Relaxed structures: Fm-3m Cu(111) on R-3 MgPSe3(0001)

7 cells of Cu(111) on 1 of MgPSe3(0001), with [2-31] along [1-210]; the film is strained by −4.3% and −4.3% in the plane and +2.6% along its normal. The learned potential PET-MAD placed the film on the substrate, for up to three pairs of terminations. DFT then relaxed up to 6 Å on each side of the interface, with the rest of the substrate held and the rest of the film rigid, and the same atoms of each slab alone.

The interface (42 Cu, 6 Mg, 6 P and 18 Se atoms), relaxed in r2SCAN+rVV10:
72
Lattice="6.3918 0 0 -3.1959 5.5354 0 0 0 43.2" pbc="T T F"
Se 4.251 0.018 6.902
Se 1.085 1.837 6.902
Se 4.244 3.675 6.903
P 3.195 1.844 7.505
Mg 6.388 0.001 8.626
Mg -0.004 3.691 8.609
P 3.195 1.847 9.718
Se 2.148 0.017 10.324
Se 5.304 1.856 10.327
Se 2.131 3.669 10.323
Se 1.035 1.837 13.611
Se -2.122 3.72 13.611
Se 1.087 5.513 13.611
P 0 0 14.214
Mg 3.196 1.845 15.297
Mg 0 3.69 15.347
P 0 0 16.43
Se 2.109 0.022 17.034
Se 5.318 1.815 17.034
Se 2.161 3.698 17.034
Se 0.997 1.968 20.253
Se -2.071 3.716 20.256
Se 0.978 5.497 20.256
P -0.031 3.724 21.126
Mg 6.353 0.037 21.727
Mg 3.168 1.889 21.751
Se 1.972 0.239 23.491
Se 5.196 1.684 23.549
Se 2.31 3.747 23.55
P -0.047 3.75 23.604
Cu 2.481 0.534 25.864
Cu 0.217 1.323 25.873
Cu 4.343 2.095 25.855
Cu 2.067 2.912 25.882
Cu -0.226 3.704 25.919
Cu -2.526 4.478 25.878
Cu 1.593 5.277 25.92
Cu 2.965 1.842 27.944
Cu 1.127 0.261 27.971
Cu 5.248 1.051 27.992
Cu 0.685 2.633 27.973
Cu -1.607 3.421 27.966
Cu 2.505 4.219 28.005
Cu 0.217 5.013 27.985
Cu 3.879 0.777 30.092
Cu 1.601 1.563 30.082
Cu -0.684 2.357 30.083
Cu 3.423 3.144 30.089
Cu 1.139 3.937 30.091
Cu -1.144 4.728 30.081
Cu 2.968 5.52 30.1
Cu 2.52 0.513 32.203
Cu 0.237 1.304 32.203
Cu 4.346 2.095 32.203
Cu 2.064 2.885 32.203
Cu -0.219 3.676 32.203
Cu -2.502 4.467 32.203
Cu 1.607 5.258 32.203
Cu 1.142 0.25 34.289
Cu 5.251 1.041 34.289
Cu 2.968 1.832 34.289
Cu 0.685 2.623 34.289
Cu -1.597 3.413 34.289
Cu 2.512 4.204 34.289
Cu 0.229 4.995 34.289
Cu 3.881 0.778 36.382
Cu 1.599 1.569 36.382
Cu -0.684 2.36 36.382
Cu 3.425 3.151 36.382
Cu 1.142 3.942 36.382
Cu -1.141 4.732 36.382
Cu 2.968 5.523 36.382

The slab of R-3 MgPSe3(0001) alone (6 Mg, 6 P and 18 Se atoms), relaxed in r2SCAN+rVV10:
30
Lattice="6.3918 0 0 -3.1959 5.5354 0 0 0 30.24" pbc="T T F"
Se 4.251 0.018 6.699
Se 1.085 1.837 6.699
Se 4.244 3.675 6.699
P 3.195 1.844 7.301
Mg 6.388 0.001 8.423
Mg -0.004 3.691 8.405
P 3.195 1.847 9.515
Se 2.148 0.017 10.12
Se 5.304 1.856 10.123
Se 2.131 3.669 10.12
Se 1.035 1.837 13.407
Se -2.122 3.72 13.407
Se 1.087 5.513 13.407
P 0 0 14.011
Mg 3.196 1.845 15.094
Mg 0 3.69 15.144
P 0 0 16.227
Se 2.109 0.022 16.831
Se 5.318 1.815 16.831
Se 2.161 3.698 16.831
Se 1.061 1.867 20.117
Se -2.108 3.679 20.117
Se 1.049 5.52 20.117
P 0.002 3.69 20.723
Mg 0 0.002 21.816
Mg 3.195 1.845 21.831
P 0.002 3.691 22.938
Se -1.049 1.863 23.54
Se 2.112 3.695 23.542
Se -1.058 5.515 23.54

The strained slab of Fm-3m Cu(111) alone (42 Cu atoms), relaxed in r2SCAN+rVV10:
42
Lattice="6.3918 0 0 -3.1959 5.5354 0 0 0 24" pbc="T T F"
Cu 2.489 0.527 6.71
Cu 0.207 1.318 6.71
Cu 4.316 2.109 6.71
Cu 2.033 2.9 6.71
Cu -0.25 3.691 6.71
Cu -2.533 4.481 6.71
Cu 1.576 5.272 6.71
Cu 1.12 0.261 8.82
Cu 5.229 1.052 8.82
Cu 2.946 1.843 8.82
Cu 0.663 2.633 8.82
Cu -1.62 3.424 8.82
Cu 2.489 4.215 8.82
Cu 0.207 5.006 8.82
Cu 3.861 0.781 10.927
Cu 1.578 1.571 10.927
Cu -0.705 2.362 10.927
Cu 3.405 3.153 10.927
Cu 1.122 3.944 10.927
Cu -1.161 4.734 10.927
Cu 2.948 5.525 10.927
Cu 2.499 0.527 13.041
Cu 0.216 1.318 13.041
Cu 4.326 2.109 13.041
Cu 2.043 2.899 13.041
Cu -0.24 3.69 13.041
Cu -2.523 4.481 13.041
Cu 1.586 5.272 13.041
Cu 1.121 0.264 15.127
Cu 5.23 1.055 15.127
Cu 2.947 1.846 15.127
Cu 0.664 2.637 15.127
Cu -1.618 3.428 15.127
Cu 2.491 4.218 15.127
Cu 0.208 5.009 15.127
Cu 6.143 0.002 17.22
Cu 3.86 0.792 17.22
Cu 1.578 1.583 17.22
Cu -0.705 2.374 17.22
Cu 3.404 3.165 17.22
Cu 1.121 3.956 17.22
Cu -1.162 4.746 17.22
